Relaxed structures from a DFT study of interstitial O near the interface of amorphous HfO2 on amorphous In3GaZn2O8

They can include metastable forms and reference structures, such as a clean host or a free molecule. Learned potentials proposed many of the starting structures, and made any amorphous part.

A periodic cell (Ga10Hf40In30O161Zn20, charge +1, net moment 1 μB), relaxed in HSE06:
261
Lattice="11 0 0 0 11 0 0 0 26.6804" pbc="T T T"
O 7.92 0.986 0.008
O 4.316 5.79 0.322
In 1.674 9.3 0.303
O 4.956 0.058 0.569
Ga 0.805 4.11 0.726
O 3.425 8.308 0.718
O 10.456 5.462 0.883
In 9.629 1.846 0.967
Zn 4.943 1.919 1.092
O 0.276 7.839 1.159
O 7.008 5.399 1.426
O 7.478 9.657 1.434
Zn 6.907 7.535 1.59
In 9.634 9.404 1.842
O 0.52 2.683 1.926
O 0.706 10.239 1.94
O 1.903 5.081 1.969
In 4.726 9.556 1.983
Zn 7.19 0.462 2.117
In 3.632 6.545 2.088
In 1.754 1.004 2.215
O 8.763 7.457 2.284
O 3.464 2.195 2.433
Zn 5.903 4.165 2.376
In 8.844 5.274 2.369
Ga 0.681 6.474 2.394
O 9.217 0.433 2.498
O 6.317 2.294 2.559
O 9.072 3.213 2.792
O 5.293 7.684 2.812
O 3.071 10.451 3.062
O 2.075 7.363 3.248
Zn 2.973 3.861 3.3
O 4.566 5.053 3.431
O 5.788 10.731 3.479
O 10.549 5.784 3.666
Zn 4.309 0.954 3.78
In 1.532 9.23 3.818
Zn 7.677 2.38 3.991
In 10.92 3.546 3.977
O 10.328 9.184 3.973
O 0.664 1.378 4.212
O 7.868 5.604 4.286
In 9.952 0.197 4.532
In 9.131 7.442 4.526
In 5.722 6.555 4.675
O 1.848 3.841 4.888
O 8.013 0.658 5.013
O 7.169 8.066 4.974
In 6.555 9.942 5.251
O 3.557 1.43 5.443
O 7.077 3.044 5.738
O 9.799 3.725 5.7
O 3.828 6.877 5.763
Ga 8.051 4.638 5.878
O 1.81 9.116 5.869
In 1.594 1.526 6.114
In 2.63 5.229 6.249
O 6.239 5.433 6.35
O 4.654 9.729 6.348
O 10.813 0.194 6.503
O 9.838 7.949 6.453
Ga 3.344 8.423 6.624
Ga 4.203 0.45 6.867
Zn 5.473 3.542 6.865
In 7.601 1.367 7.04
Zn 0.21 9.249 6.966
O 7.237 10.316 7.164
O 5.528 1.558 7.446
O 1.025 5.628 7.431
O 3.784 4.157 7.537
O 8.718 5.378 7.499
In 10.549 4.154 7.648
O 2.645 0.48 7.824
O 0.892 2.483 7.889
Ga 9.078 7.17 7.886
O 9.021 2.375 8.126
Zn 6.417 6.055 8.117
In 10.55 0.88 8.481
O 2.976 8.116 8.459
O 9.205 10.072 8.547
O 7.472 7.633 8.712
O 6.335 4.019 8.807
O 0.519 9.756 8.941
Zn 1.445 6.688 8.984
In 6.653 9.658 8.996
O 10.358 7.047 9.236
Zn 2.186 2.105 9.351
In 2.616 10.004 9.415
Zn 5.425 1.345 9.453
O 7.226 0.779 9.594
In 4.363 4.46 9.559
O 4.749 10.423 9.6
In 8.091 3.561 9.693
O 5.34 6.396 9.748
O 10.105 4.295 9.777
O 9.005 9.758 9.822
O 4.028 2.476 9.947
O 2.722 5.636 10.195
Ga 10.692 8.659 10.334
O 10.34 1.145 10.491
O 2.259 0.555 10.715
In 3.771 7.362 10.682
Ga 9.83 5.946 10.788
O 1.285 7.732 10.803
In 7.008 7.095 11.008
O 6.457 9.069 11.037
O 1.624 3.032 11.131
O 8.024 5.309 11.126
In 8.424 0.646 11.234
O 9.176 7.669 11.357
O 8.451 2.742 11.636
In 10.608 3.029 11.594
O 3.411 9.136 11.594
Ga 5.029 10.128 11.615
Zn 0.731 0.381 11.841
In 3.542 1.959 11.963
O 10.889 9.638 12.048
O 4.012 4.075 12.128
In 2.032 4.849 12.068
O 5.41 0.89 12.191
O 10.86 5.22 12.166
O 5.282 6.802 12.443
In 1.416 8.31 12.832
Zn 8.091 4.257 12.89
O 8.047 10.654 12.957
O 10.786 1.518 13.131
In 9.176 8.796 13.122
Ga 4.971 5.152 13.223
O 2.308 6.466 13.433
O 2.594 0.986 13.546
O 5.173 9.854 13.634
O 6.41 4.154 13.726
O 1.227 3.891 13.916
O 10.708 7.543 13.91
Zn 5.825 8.021 13.938
O 7.699 7.713 14.014
Hf 6.365 0.398 14.209
O 9.27 4.612 14.377
Hf 0.08 5.619 14.378
Zn 3.368 10.378 14.379
Zn 9.806 0.733 14.733
Hf 1.193 2.038 14.683
O 2.268 8.764 14.717
O 5.237 1.929 15.038
O 4.369 5.318 14.987
O 8.084 0.395 15.36
Hf 3.129 6.951 15.398
O 0.503 10.937 15.366
Zn 8.314 6.732 15.517
O 10.449 2.427 15.673
Hf 5.867 3.9 15.711
O 4.899 7.975 15.65
O 1.526 5.821 15.934
O 5.846 10.761 16.145
O 2.479 2.412 16.206
O 10.037 5.967 16.236
O 7.529 2.785 16.319
O 7.027 5.422 16.348
O 3.112 10.761 16.31
Hf 9.271 3.898 16.407
Hf 1.376 9.736 16.672
Hf 4.366 1.247 16.823
O 7.658 7.93 17.033
Hf 5.82 8.924 17.179
Hf 7.809 0.918 17.3
O 4.749 3.382 17.296
O 2.504 7.83 17.299
O 10.81 8.295 17.378
O 0.11 4.1 17.611
O 9.493 10.682 17.648
Hf 0.638 6.422 17.68
Hf 1.984 3.316 17.898
O 8.635 4.636 18.211
O 5.967 1.268 18.298
O 9.228 2.054 18.276
Hf 7.098 6.016 18.323
Hf 9.045 8.81 18.326
O 5.322 7.378 18.399
O 4.518 9.88 18.515
O 7.236 10.024 18.49
O 1.297 10.669 18.472
O 3.377 1.918 18.657
O 2.183 5.156 18.726
O 0.897 2.121 19.119
Hf 10.488 0.553 19.236
O 5.993 4.816 19.32
Hf 5.263 2.998 19.424
Hf 10.041 3.66 19.442
Hf 3.622 8.136 19.364
O 10.686 5.863 19.516
O 8.36 7.181 19.481
O 1.501 7.704 19.739
O 10.027 9.486 19.988
Hf 5.912 10.688 20.013
Hf 2.518 0.672 20.061
O 6.833 2.433 20.509
Hf 1.54 5.763 20.631
O 3.637 6.561 20.639
O 4.529 1.021 20.701
O 9.847 1.929 20.721
O 2.734 9.701 20.713
O 8.724 4.495 20.75
O 5.099 9.029 20.899
O 0.664 0.178 20.998
O 0.497 3.979 21.033
O 4.328 3.675 21.14
Hf 9.311 6.341 21.136
Hf 0.724 9.071 21.174
O 7.346 10.632 21.367
O 2.327 1.915 21.7
O 0.124 6.978 21.88
Hf 7.49 3.466 22
Hf 0.354 2.131 22.072
O 8.059 7.611 22.098
Hf 4.423 5.485 22.198
O 6.435 5.197 22.39
O 2.288 5.614 22.517
Hf 4.168 2.145 22.647
Hf 3.936 9.137 22.58
Hf 8.218 9.524 22.661
O 1.989 8.567 22.803
O 10.231 9.409 22.799
O 4.216 0.039 23.116
O 8.873 5.366 23.101
O 4.816 7.355 23.25
O 6.205 2.338 23.274
O 8.889 2.598 23.297
O 4.07 4.055 23.624
O 0.619 0.661 23.737
O 0.439 3.217 23.814
Hf 7.28 6.583 23.796
Hf 1.407 6.866 23.776
O 7.267 8.64 24.254
O 8.613 10.896 24.287
Hf 9.739 4.165 24.519
O 3.237 1.849 24.569
Hf 7.525 1.7 24.708
Hf 10.524 10.251 24.689
O 10.98 5.893 24.84
O 3.795 9.187 24.82
O 6.14 0.188 24.996
O 5.787 5.821 25.01
O 2.839 6.301 25.027
O 0.61 8.485 25.238
Hf 4.114 0.108 25.26
Hf 1.196 1.872 25.293
O 8.042 3.523 25.488
O 8.449 6.331 25.511
Hf 3.842 4.348 25.587
Hf 4.516 7.399 25.591
Hf 7.322 9.843 26.055
O 10.805 0.576 26.202
O 10.597 3.139 26.206
Hf 10.139 7.101 26.227
O 9.314 9.088 26.233
O 2.151 3.536 26.273
Zn 6.782 4.727 26.315
O 2.333 0.266 26.411
O 5.271 3.244 26.446
O 6.05 8.299 26.595

A periodic cell (Ga10Hf40In30O161Zn20, charge +1, net moment 1 μB), relaxed in HSE06:
261
Lattice="11 0 0 0 11 0 0 0 26.6804" pbc="T T T"
O 4.328 5.789 0.321
In 1.679 9.268 0.287
O 5 0.066 0.539
Ga 0.806 4.109 0.725
O 3.437 8.302 0.7
O 10.449 5.445 0.865
In 9.637 1.847 0.959
Zn 5.007 1.931 1.088
O 0.296 7.819 1.147
O 7.022 5.387 1.405
O 7.44 9.676 1.436
Zn 6.904 7.499 1.555
In 9.61 9.408 1.816
O 0.563 2.645 1.898
O 1.905 5.098 1.938
In 4.773 9.553 1.943
O 0.682 10.242 1.895
In 1.841 0.981 1.978
Zn 7.194 0.474 2.142
In 3.632 6.553 2.087
O 8.768 7.449 2.19
O 3.509 2.194 2.405
Zn 5.925 4.189 2.404
In 8.862 5.269 2.353
Ga 0.691 6.475 2.405
O 9.211 0.431 2.469
O 6.389 2.33 2.499
O 9.123 3.213 2.763
O 5.304 7.686 2.791
O 3.072 10.448 2.951
O 2.078 7.391 3.236
Zn 2.99 3.856 3.256
O 4.574 5.065 3.419
O 5.752 10.763 3.462
O 10.533 5.821 3.662
In 1.499 9.274 3.723
Zn 4.217 0.916 3.79
O 10.289 9.176 3.932
Zn 7.711 2.423 3.957
In 10.956 3.487 3.983
O 0.638 1.358 4.258
O 7.856 5.609 4.251
In 9.928 0.189 4.504
In 9.134 7.434 4.501
In 5.708 6.578 4.671
O 1.852 3.938 4.789
O 7.99 0.681 4.947
O 7.179 8.085 4.931
In 6.545 9.958 5.202
O 3.488 1.362 5.464
O 7.049 3.078 5.688
O 9.779 3.703 5.659
O 3.776 6.899 5.685
O 1.783 9.271 5.77
Ga 8.054 4.654 5.851
In 1.532 1.269 6.169
In 2.587 5.245 6.213
O 6.248 5.472 6.339
O 4.666 9.702 6.339
O 10.677 0.103 6.522
O 9.836 7.919 6.453
Ga 3.28 8.459 6.515
Zn 5.46 3.578 6.837
Ga 4.213 0.424 6.88
Zn 0.206 9.203 6.945
In 7.591 1.406 6.953
O 7.192 10.37 7.111
O 5.517 1.586 7.408
O 3.782 4.21 7.498
O 8.744 5.327 7.475
O 1.001 5.538 7.46
In 10.531 4.038 7.642
O 2.662 0.367 7.856
O 0.858 2.34 7.903
Ga 9.123 7.085 7.879
O 9.056 2.316 8.047
Zn 6.396 5.999 8.151
O 2.822 8.123 8.281
In 10.468 0.754 8.516
O 7.484 7.558 8.681
O 6.312 4.07 8.797
In 6.553 9.491 8.826
O 0.426 9.763 8.902
Zn 1.514 6.677 8.952
O 8.749 9.971 8.974
Zn 2.17 1.992 9.332
O 10.379 7.01 9.259
Zn 5.405 1.353 9.399
In 4.318 4.473 9.52
In 2.617 9.855 9.461
O 4.817 10.439 9.538
O 7.26 1.304 9.726
In 8.014 3.382 9.719
O 10.032 4.206 9.778
O 5.267 6.443 9.801
O 3.985 2.473 9.92
O 2.682 5.612 10.231
O 9.092 9.811 10.218
Ga 10.725 8.644 10.324
O 10.243 1.094 10.524
O 2.248 0.468 10.704
Ga 9.79 5.867 10.76
O 1.377 7.855 10.753
In 7.007 7.074 10.97
O 6.532 9.084 10.954
O 7.987 5.269 11.118
In 3.766 7.178 11.101
O 1.606 2.949 11.153
In 8.293 0.711 11.363
O 9.173 7.614 11.352
O 3.512 9.142 11.548
In 10.586 2.984 11.58
Ga 5.11 10.109 11.574
Zn 0.7 0.352 11.816
O 8.489 2.764 11.788
In 3.552 1.913 11.93
O 4.01 4.042 12.146
In 2.012 4.769 12.083
O 10.908 9.599 12.116
O 5.445 0.863 12.193
O 10.854 5.194 12.16
O 5.412 6.75 12.523
In 1.405 8.284 12.839
Zn 8.033 4.287 12.906
O 8.02 10.616 13.026
O 10.819 1.482 13.149
In 9.189 8.762 13.104
O 2.64 6.556 13.18
Ga 4.945 5.105 13.274
O 2.636 0.987 13.556
O 5.201 9.826 13.64
O 6.38 4.113 13.785
O 1.24 3.908 13.935
O 10.743 7.458 13.875
Zn 5.889 8.021 13.987
O 7.755 7.731 14.086
Hf 6.366 0.378 14.246
O 9.194 4.599 14.421
Hf 10.987 5.548 14.381
Zn 3.386 10.358 14.353
Zn 9.818 0.728 14.748
Hf 1.211 2.017 14.676
O 2.272 8.746 14.699
O 4.341 5.296 15.03
O 5.233 1.909 15.085
O 8.092 0.429 15.388
Hf 3.162 6.973 15.388
O 0.52 10.941 15.391
Zn 8.305 6.706 15.569
O 10.465 2.444 15.655
O 4.926 7.965 15.676
Hf 5.848 3.887 15.762
O 1.502 5.889 15.83
O 2.479 2.374 16.219
O 5.864 10.738 16.17
O 10.023 5.937 16.259
O 3.133 10.719 16.297
O 7.505 2.787 16.376
Hf 9.263 3.861 16.446
O 6.989 5.427 16.388
Hf 1.391 9.725 16.685
Hf 4.359 1.211 16.846
O 7.666 7.924 17.064
Hf 5.837 8.918 17.212
Hf 7.81 0.913 17.325
O 4.694 3.379 17.332
O 2.52 7.814 17.285
O 10.822 8.281 17.378
O 0.147 4.103 17.602
Hf 0.655 6.4 17.646
O 9.497 10.679 17.662
Hf 2.024 3.305 17.904
O 9.263 2.071 18.244
O 8.649 4.641 18.231
O 5.965 1.26 18.313
Hf 9.065 8.803 18.34
Hf 7.1 6.013 18.355
O 5.333 7.378 18.432
O 4.521 9.885 18.527
O 7.246 10.021 18.514
O 1.311 10.663 18.477
O 3.381 1.885 18.67
O 2.197 5.17 18.702
O 0.915 2.124 19.121
Hf 10.506 0.559 19.231
O 5.999 4.801 19.335
Hf 5.26 2.988 19.441
Hf 10.069 3.672 19.443
Hf 3.636 8.141 19.39
O 10.705 5.872 19.507
O 8.37 7.184 19.499
O 1.525 7.719 19.751
O 10.04 9.488 19.994
Hf 5.917 10.694 20.03
Hf 2.523 0.67 20.083
O 6.846 2.429 20.505
Hf 1.553 5.774 20.621
O 3.648 6.551 20.641
O 4.536 1.03 20.717
O 9.854 1.935 20.704
O 2.742 9.709 20.736
O 8.745 4.495 20.754
O 5.099 9.031 20.911
O 0.664 0.182 21.001
O 0.513 3.985 21.027
O 4.325 3.679 21.146
Hf 9.322 6.344 21.144
Hf 0.729 9.074 21.185
O 7.351 10.642 21.377
O 2.325 1.92 21.708
O 0.133 6.983 21.876
Hf 7.492 3.477 21.993
Hf 0.35 2.135 22.069
O 8.064 7.613 22.101
Hf 4.422 5.489 22.213
O 6.435 5.207 22.386
O 2.286 5.622 22.515
Hf 3.932 9.149 22.595
Hf 4.168 2.15 22.655
Hf 8.222 9.525 22.664
O 1.987 8.574 22.817
O 10.235 9.406 22.8
O 4.222 0.047 23.121
O 8.874 5.375 23.097
O 6.205 2.352 23.262
O 8.896 2.607 23.283
O 4.805 7.368 23.259
O 4.059 4.055 23.629
O 0.615 0.667 23.726
O 0.439 3.232 23.804
Hf 7.281 6.591 23.799
Hf 1.401 6.868 23.779
O 7.268 8.648 24.254
O 8.619 10.903 24.274
Hf 9.734 4.179 24.519
O 3.217 1.838 24.563
Hf 7.529 1.707 24.692
Hf 10.521 10.256 24.687
O 10.971 5.904 24.844
O 3.779 9.208 24.836
O 6.141 0.194 24.963
O 5.78 5.823 25
O 2.833 6.309 25.029
O 0.603 8.493 25.238
Hf 4.126 0.125 25.268
Hf 1.183 1.897 25.269
O 8.04 3.53 25.472
O 8.442 6.329 25.505
Hf 3.844 4.354 25.592
Hf 4.512 7.403 25.588
Hf 7.312 9.866 26.057
O 10.828 0.583 26.188
O 10.595 3.14 26.194
Hf 10.126 7.099 26.244
O 9.306 9.101 26.234
O 2.152 3.536 26.266
Zn 6.769 4.713 26.305
O 5.277 3.22 26.39
O 2.356 0.304 26.491
O 6.048 8.304 26.584
O 7.935 0.985 26.656

A periodic cell (Ga10Hf40In30O161Zn20), relaxed in HSE06:
261
Lattice="11 0 0 0 11 0 0 0 26.6804" pbc="T T T"
O 4.356 5.784 0.326
In 1.735 9.245 0.261
O 5.07 0.031 0.521
Ga 0.839 4.082 0.746
O 3.493 8.292 0.718
O 10.518 5.401 0.912
In 9.656 1.827 0.961
Zn 5.11 1.89 1.097
O 0.432 7.784 1.115
O 7.039 5.313 1.437
Zn 6.925 7.405 1.403
O 7.444 9.687 1.469
O 8.875 7.368 1.552
In 9.625 9.407 1.797
In 1.919 0.939 1.911
O 0.624 2.591 1.908
O 1.955 5.076 1.95
O 0.714 10.215 1.89
In 4.873 9.53 1.954
In 3.678 6.538 2.104
Zn 7.231 0.418 2.327
In 8.912 5.288 2.345
O 3.585 2.14 2.407
Ga 0.748 6.465 2.401
O 9.248 0.419 2.495
O 6.468 2.303 2.516
Zn 5.946 4.149 2.474
O 5.404 7.634 2.728
O 9.197 3.226 2.772
O 3.124 10.409 2.916
Zn 3.028 3.802 3.208
O 2.132 7.354 3.282
O 4.598 5.051 3.463
O 10.499 5.986 3.647
O 5.772 10.718 3.554
In 1.545 9.256 3.699
Zn 4.206 0.847 3.848
O 10.287 9.106 3.883
Zn 7.796 2.459 3.971
In 0.017 3.355 4.008
O 7.91 5.656 4.233
O 0.645 1.29 4.323
In 9.937 0.113 4.544
In 5.829 6.639 4.633
O 1.882 3.97 4.719
In 9.272 7.402 4.695
O 7.315 8.155 4.801
O 8.004 0.697 4.951
In 6.625 9.954 5.336
O 3.451 1.336 5.498
O 9.788 3.663 5.638
O 3.947 7.029 5.618
O 7.058 3.128 5.669
Ga 8.087 4.686 5.844
O 1.849 9.343 5.753
In 2.72 5.357 5.997
In 1.512 1.102 6.261
O 6.343 5.561 6.342
O 4.737 9.758 6.342
O 10.641 0.012 6.544
Ga 3.349 8.507 6.529
O 1 6.342 6.609
O 9.736 8.082 6.579
Ga 4.247 0.45 6.911
In 7.588 1.456 6.942
Zn 5.499 3.644 6.852
Zn 0.32 9.119 6.982
O 7.393 10.403 7.226
O 5.539 1.634 7.409
O 3.824 4.379 7.41
O 8.851 5.349 7.414
In 10.477 3.892 7.679
O 1.045 5.37 7.736
O 2.732 0.321 7.92
O 0.811 2.232 7.926
Ga 9.125 7.081 7.945
O 9.03 2.292 8.098
Zn 6.341 6.093 8.161
O 2.859 8.143 8.278
In 10.281 0.548 8.572
O 6.316 4.117 8.79
O 7.514 7.569 8.759
O 0.483 9.754 8.876
Zn 1.499 6.819 9.067
In 7.005 9.683 9.102
O 10.398 7.039 9.28
Zn 5.388 1.357 9.422
Zn 2.096 1.955 9.37
In 4.267 4.513 9.475
In 2.64 9.827 9.527
O 4.987 10.426 9.595
O 9.02 10.05 9.74
O 7.25 1.274 9.766
In 7.966 3.366 9.786
O 9.983 4.232 9.796
O 5.255 6.438 9.83
O 3.956 2.513 9.872
O 2.668 5.675 10.274
Ga 10.491 8.81 10.269
O 10.409 1.204 10.519
O 2.311 0.474 10.748
O 1.298 8.033 10.736
Ga 9.785 5.91 10.771
In 6.994 7.064 10.985
O 1.623 2.985 11.181
O 7.99 5.276 11.175
In 3.789 7.193 11.165
O 6.613 9.079 11.157
In 8.512 0.593 11.261
O 9.15 7.669 11.326
In 10.589 3.038 11.584
O 3.55 9.16 11.552
Ga 5.143 10.149 11.559
O 8.497 2.713 11.792
Zn 0.748 0.398 11.851
In 3.55 1.947 11.924
In 2.02 4.795 12.116
O 10.792 9.7 12.091
O 5.403 0.904 12.235
O 4.014 4.064 12.159
O 10.86 5.243 12.163
O 5.408 6.751 12.559
In 1.317 8.338 12.8
Zn 8.038 4.23 12.92
O 8.046 10.702 13.028
In 9.115 8.805 13.086
O 10.822 1.531 13.161
O 2.599 6.611 13.177
Ga 4.963 5.102 13.292
O 2.61 1.025 13.564
O 5.2 9.872 13.672
O 6.386 4.108 13.816
O 10.692 7.506 13.864
O 1.222 3.951 13.958
Zn 5.873 8.065 13.987
O 7.73 7.757 14.107
Hf 6.358 0.434 14.218
Zn 3.37 10.392 14.336
O 9.192 4.618 14.426
Hf 10.967 5.597 14.378
Zn 9.792 0.755 14.707
Hf 1.192 2.05 14.69
O 2.233 8.789 14.662
O 4.321 5.324 15.03
O 5.215 1.945 15.11
O 8.077 0.481 15.391
Hf 3.136 7.018 15.355
O 0.496 10.974 15.399
Zn 8.292 6.737 15.582
O 10.444 2.462 15.668
O 4.896 8 15.678
Hf 5.825 3.917 15.789
O 1.484 5.938 15.822
O 2.466 2.396 16.235
O 5.869 10.781 16.186
O 10.011 5.971 16.259
O 3.125 10.737 16.293
O 7.488 2.831 16.401
Hf 9.26 3.887 16.445
O 6.959 5.469 16.397
Hf 1.376 9.76 16.681
Hf 4.348 1.228 16.855
O 7.649 7.959 17.073
Hf 5.82 8.954 17.207
Hf 7.793 0.942 17.322
O 2.493 7.849 17.27
O 4.661 3.413 17.353
O 10.804 8.313 17.387
O 0.15 4.137 17.601
Hf 0.653 6.438 17.649
O 9.478 10.711 17.673
Hf 2.03 3.338 17.915
O 9.255 2.105 18.248
O 8.646 4.682 18.225
O 5.952 1.291 18.328
Hf 9.05 8.834 18.35
Hf 7.091 6.045 18.36
O 5.319 7.412 18.437
O 4.505 9.918 18.531
O 7.229 10.047 18.527
O 1.297 10.698 18.479
O 3.371 1.906 18.684
O 2.193 5.208 18.712
O 0.907 2.161 19.129
Hf 10.496 0.593 19.233
O 5.989 4.83 19.335
Hf 10.066 3.704 19.438
Hf 3.632 8.171 19.399
Hf 5.251 3.015 19.452
O 10.701 5.904 19.511
O 8.361 7.214 19.505
O 1.521 7.749 19.758
O 10.029 9.516 20.003
Hf 5.906 10.718 20.037
Hf 2.508 0.7 20.096
O 6.837 2.462 20.517
Hf 1.545 5.808 20.639
O 4.527 1.058 20.73
O 9.844 1.969 20.707
O 8.73 4.524 20.736
O 3.641 6.585 20.662
O 2.729 9.74 20.748
O 5.081 9.05 20.91
O 0.649 0.213 21.005
O 0.501 4.019 21.036
Hf 9.318 6.365 21.144
O 4.309 3.708 21.154
Hf 0.72 9.101 21.197
O 7.331 10.655 21.39
O 2.314 1.948 21.722
O 0.124 7.004 21.886
Hf 7.501 3.51 22.001
Hf 0.331 2.172 22.08
O 8.062 7.628 22.105
Hf 4.408 5.511 22.231
O 6.425 5.229 22.393
O 2.274 5.655 22.537
Hf 3.917 9.157 22.602
Hf 4.168 2.168 22.656
Hf 8.228 9.543 22.668
O 1.979 8.582 22.825
O 10.243 9.421 22.801
O 4.221 0.054 23.122
O 8.874 5.38 23.079
O 6.208 2.379 23.26
O 8.909 2.637 23.28
O 4.812 7.39 23.275
O 4.052 4.068 23.637
O 0.611 0.698 23.72
O 0.438 3.269 23.819
Hf 7.285 6.603 23.805
Hf 1.367 6.884 23.824
O 8.637 10.932 24.25
O 7.305 8.664 24.267
O 3.225 1.844 24.562
Hf 9.73 4.235 24.555
Hf 7.554 1.722 24.674
Hf 10.531 10.268 24.692
O 3.769 9.22 24.849
O 6.157 0.213 24.937
O 10.955 5.927 24.908
O 5.779 5.823 25.006
O 2.829 6.325 25.046
O 0.607 8.523 25.24
Hf 4.149 0.136 25.262
Hf 1.184 1.921 25.255
O 8.049 3.529 25.482
O 8.439 6.263 25.482
Hf 3.864 4.352 25.604
Hf 4.511 7.409 25.59
Hf 7.317 9.918 26.077
O 10.87 0.59 26.195
O 10.604 3.134 26.207
O 9.321 9.172 26.218
O 2.175 3.528 26.276
Zn 6.767 4.696 26.314
O 5.283 3.198 26.393
Hf 10.048 7.13 26.361
O 2.398 0.299 26.498
O 6.065 8.324 26.549
O 7.974 0.984 26.627
